Relaxed point defects in Sc2NiSi3 (Pmmn)

Each is one defect in a periodic cell, named by the atoms that it adds and removes. Nearby atoms may have rearranged, and its site needn't be the most stable one. Unless it was free, the lattice is the bulk crystal's, which may come from another functional.

One Sc vacancy (Ni16Sc31Si48), relaxed in r2SCAN:
95
Lattice="7.6817 -7.4634 0 15.3635 0 0 30.7269 0 13.2711" pbc="T T T"
Si 8.642 -4.665 0.022
Si 12.472 -4.665 0.036
Si 16.324 -4.665 0.029
Si 20.175 -4.665 0.036
Si 16.324 -0.951 0.043
Si 4.801 -0.933 0.028
Si 8.642 -0.915 0.043
Si 12.483 -0.933 0.028
Ni 10.551 -4.665 1.294
Ni 14.402 -4.665 1.279
Ni 18.245 -4.665 1.279
Ni 22.096 -4.665 1.294
Ni 6.714 -0.929 1.296
Ni 10.57 -0.929 1.296
Ni 14.396 -0.937 1.296
Ni 18.251 -0.937 1.296
Sc 24.005 -6.552 2.44
Sc 12.468 -6.516 2.434
Sc 16.324 -6.535 2.441
Sc 20.179 -6.516 2.434
Sc 8.642 -2.777 2.44
Sc 12.468 -2.813 2.434
Sc 16.324 -2.794 2.441
Sc 20.179 -2.813 2.434
Si 14.394 -4.665 3.47
Si 18.254 -4.665 3.47
Si 22.142 -4.665 3.499
Si 25.869 -4.665 3.499
Si 10.576 -0.935 3.49
Si 14.39 -0.931 3.49
Si 18.258 -0.931 3.49
Si 22.071 -0.935 3.49
Si 22.189 -6.513 4.94
Si 25.822 -6.513 4.94
Si 22.189 -2.816 4.94
Si 25.822 -2.816 4.94
Si 18.264 -6.522 4.962
Si 29.747 -6.522 4.962
Si 14.383 -2.807 4.962
Si 18.264 -2.807 4.962
Sc 20.189 -4.665 5.523
Sc 27.822 -4.665 5.523
Sc 31.687 -4.665 5.54
Sc 16.324 -0.996 5.542
Sc 20.165 -0.933 5.54
Sc 24.005 -0.87 5.542
Sc 27.846 -0.933 5.54
Sc 25.911 -6.532 7.719
Sc 29.759 -6.518 7.727
Sc 33.616 -6.518 7.727
Sc 37.463 -6.532 7.719
Sc 22.1 -2.797 7.719
Sc 25.911 -2.797 7.719
Sc 29.759 -2.812 7.727
Sc 33.616 -2.812 7.727
Si 27.821 -4.665 8.287
Si 31.687 -4.665 8.312
Si 35.553 -4.665 8.287
Si 24.005 -0.928 8.305
Si 27.846 -0.933 8.311
Si 31.687 -0.938 8.305
Si 35.528 -0.933 8.311
Si 39.369 -4.665 8.388
Si 31.687 -6.527 9.792
Si 35.543 -6.521 9.789
Si 39.369 -6.547 9.813
Si 43.195 -6.521 9.789
Si 27.831 -2.808 9.789
Si 31.687 -2.803 9.792
Si 35.543 -2.808 9.789
Si 39.369 -2.782 9.813
Sc 33.607 -4.665 10.837
Sc 37.47 -4.665 10.843
Sc 41.268 -4.665 10.843
Sc 45.131 -4.665 10.837
Sc 29.76 -0.942 10.824
Sc 33.614 -0.942 10.824
Sc 37.442 -0.924 10.824
Sc 41.296 -0.924 10.824
Ni 39.369 -6.556 12.004
Ni 35.536 -6.526 11.984
Ni 43.202 -6.526 11.984
Ni 47.051 -6.53 11.981
Ni 31.687 -2.799 11.981
Ni 35.536 -2.804 11.984
Ni 39.369 -2.774 12.004
Ni 43.202 -2.804 11.984
Si 45.128 -6.533 13.239
Si 48.973 -6.533 13.239
Si 33.61 -2.796 13.239
Si 45.128 -2.796 13.239
Si 37.45 -6.534 13.251
Si 41.288 -6.534 13.251
Si 37.45 -2.796 13.251
Si 41.288 -2.796 13.251

One Ni vacancy (Ni15Sc32Si48), relaxed in r2SCAN:
95
Lattice="7.6817 -7.4634 0 15.3635 0 0 30.7269 0 13.2711" pbc="T T T"
Si 12.492 -4.664 0.04
Si 20.155 -4.664 0.04
Si 16.324 -4.647 0.025
Si 8.642 -0.95 0.025
Si 4.811 -0.934 0.04
Si 12.473 -0.934 0.04
Ni 10.549 -4.679 1.265
Ni 14.407 -4.673 1.29
Ni 18.24 -4.673 1.29
Ni 22.099 -4.679 1.265
Ni 6.725 -0.925 1.29
Ni 10.558 -0.925 1.29
Ni 14.417 -0.919 1.265
Ni 18.23 -0.919 1.265
Sc 12.485 -6.531 2.423
Sc 16.324 -6.531 2.436
Sc 20.163 -6.531 2.423
Sc 8.642 -2.796 2.421
Sc 12.483 -2.799 2.42
Sc 16.324 -2.801 2.421
Sc 20.165 -2.799 2.42
Sc 24.005 -6.531 2.454
Si 14.407 -4.665 3.479
Si 18.24 -4.665 3.479
Si 22.088 -4.673 3.466
Si 25.923 -4.673 3.466
Si 10.559 -0.933 3.479
Si 14.406 -0.924 3.466
Si 18.241 -0.924 3.466
Si 22.089 -0.933 3.479
Si 18.241 -6.531 4.961
Si 22.089 -6.531 4.964
Si 25.922 -6.531 4.964
Si 29.77 -6.531 4.961
Si 14.403 -2.795 4.952
Si 18.245 -2.795 4.952
Si 22.084 -2.803 4.952
Si 25.926 -2.803 4.952
Sc 20.165 -4.666 5.542
Sc 27.846 -4.666 5.542
Sc 20.164 -0.932 5.542
Sc 27.847 -0.932 5.542
Sc 24.005 -4.663 5.55
Sc 31.687 -4.659 5.553
Sc 16.324 -0.934 5.55
Sc 24.005 -0.939 5.553
Sc 25.921 -6.531 7.747
Sc 29.773 -6.531 7.729
Sc 33.601 -6.531 7.729
Sc 37.453 -6.531 7.747
Sc 22.089 -2.809 7.733
Sc 25.922 -2.809 7.733
Sc 29.771 -2.789 7.733
Sc 33.604 -2.789 7.733
Si 27.85 -4.666 8.317
Si 31.687 -4.66 8.331
Si 35.525 -4.666 8.317
Si 39.369 -4.686 8.345
Si 24.005 -0.937 8.331
Si 27.843 -0.931 8.317
Si 31.687 -0.912 8.345
Si 35.531 -0.931 8.317
Si 31.687 -6.531 9.808
Si 35.51 -6.531 9.797
Si 43.228 -6.531 9.797
Si 27.846 -2.799 9.798
Si 31.687 -2.79 9.801
Si 35.528 -2.799 9.798
Si 39.369 -2.808 9.801
Si 39.369 -6.531 9.905
Sc 33.605 -4.66 10.845
Sc 37.451 -4.666 10.849
Sc 41.287 -4.666 10.849
Sc 45.133 -4.66 10.845
Sc 29.769 -0.932 10.849
Sc 33.605 -0.932 10.849
Sc 37.451 -0.938 10.845
Sc 41.287 -0.938 10.845
Ni 35.568 -6.531 11.992
Ni 43.169 -6.531 11.992
Ni 47.051 -6.531 12
Ni 31.687 -2.751 11.998
Ni 35.528 -2.799 11.992
Ni 39.369 -2.847 11.998
Ni 43.21 -2.799 11.992
Si 37.515 -6.531 13.194
Si 41.223 -6.531 13.194
Si 45.113 -6.531 13.233
Si 48.988 -6.531 13.233
Si 39.369 -4.737 13.258
Si 33.612 -2.808 13.251
Si 37.444 -2.789 13.251
Si 41.294 -2.789 13.251
Si 45.125 -2.808 13.251
Si 31.687 -0.861 13.258

One Si vacancy (Ni16Sc32Si47), relaxed in r2SCAN:
95
Lattice="7.6817 -7.4634 0 15.3635 0 0 30.7269 0 13.2711" pbc="T T T"
Si 12.487 -4.665 0.014
Si 16.324 -4.665 0.019
Si 20.16 -4.665 0.014
Si 8.642 -1.009 0.01
Si 0.96 -0.857 0.01
Si 4.801 -0.933 0.024
Si 12.483 -0.933 0.024
Ni 10.498 -4.665 1.192
Ni 22.149 -4.665 1.192
Ni 14.394 -4.665 1.288
Ni 18.253 -4.665 1.288
Ni 14.394 -0.967 1.275
Ni 18.254 -0.967 1.275
Ni 6.712 -0.899 1.275
Ni 10.572 -0.899 1.275
Sc 24.005 -6.572 2.374
Sc 12.467 -6.52 2.423
Sc 16.324 -6.529 2.412
Sc 20.18 -6.52 2.423
Sc 8.642 -2.758 2.374
Sc 12.467 -2.809 2.423
Sc 16.324 -2.8 2.412
Sc 20.18 -2.809 2.423
Si 22.129 -4.665 3.402
Si 25.882 -4.665 3.402
Si 14.407 -4.665 3.478
Si 18.241 -4.665 3.478
Si 10.558 -0.925 3.467
Si 14.407 -0.941 3.467
Si 18.24 -0.941 3.467
Si 22.089 -0.925 3.467
Si 22.097 -6.521 4.928
Si 25.914 -6.521 4.928
Si 22.097 -2.809 4.928
Si 25.914 -2.809 4.928
Si 18.241 -6.531 4.959
Si 29.77 -6.531 4.959
Si 14.406 -2.798 4.959
Si 18.241 -2.798 4.959
Sc 20.175 -4.665 5.517
Sc 24.005 -4.665 5.545
Sc 27.836 -4.665 5.517
Sc 20.165 -0.933 5.527
Sc 27.846 -0.933 5.527
Sc 31.687 -4.665 5.557
Sc 16.324 -0.925 5.564
Sc 24.005 -0.94 5.564
Sc 25.923 -6.517 7.733
Sc 29.784 -6.546 7.727
Sc 33.591 -6.546 7.727
Sc 37.451 -6.517 7.733
Sc 22.087 -2.812 7.733
Sc 25.923 -2.812 7.733
Sc 29.784 -2.784 7.727
Sc 33.591 -2.784 7.727
Si 27.867 -4.665 8.3
Si 31.687 -4.665 8.327
Si 35.507 -4.665 8.3
Si 39.369 -4.665 8.34
Si 27.846 -0.933 8.295
Si 35.528 -0.933 8.295
Si 24.005 -0.972 8.388
Si 31.687 -0.894 8.388
Si 31.687 -6.538 9.813
Si 35.511 -6.538 9.778
Si 43.226 -6.538 9.778
Si 27.863 -2.791 9.778
Si 31.687 -2.791 9.813
Si 35.511 -2.791 9.778
Si 39.369 -6.464 9.9
Si 39.369 -2.865 9.9
Sc 33.596 -4.665 10.839
Sc 45.141 -4.665 10.839
Sc 37.375 -4.665 10.854
Sc 41.363 -4.665 10.854
Sc 37.457 -0.962 10.862
Sc 41.28 -0.962 10.862
Sc 29.776 -0.904 10.862
Sc 33.598 -0.904 10.862
Ni 47.051 -6.57 12.006
Ni 35.494 -6.545 11.965
Ni 43.244 -6.545 11.965
Ni 31.687 -2.759 12.006
Ni 35.494 -2.784 11.965
Ni 43.244 -2.784 11.965
Ni 39.369 -6.285 12.136
Ni 39.369 -3.045 12.136
Si 37.403 -6.542 13.244
Si 41.335 -6.542 13.244
Si 45.129 -6.516 13.234
Si 48.972 -6.516 13.234
Si 33.609 -2.813 13.234
Si 37.403 -2.788 13.244
Si 41.335 -2.788 13.244
Si 45.129 -2.813 13.234
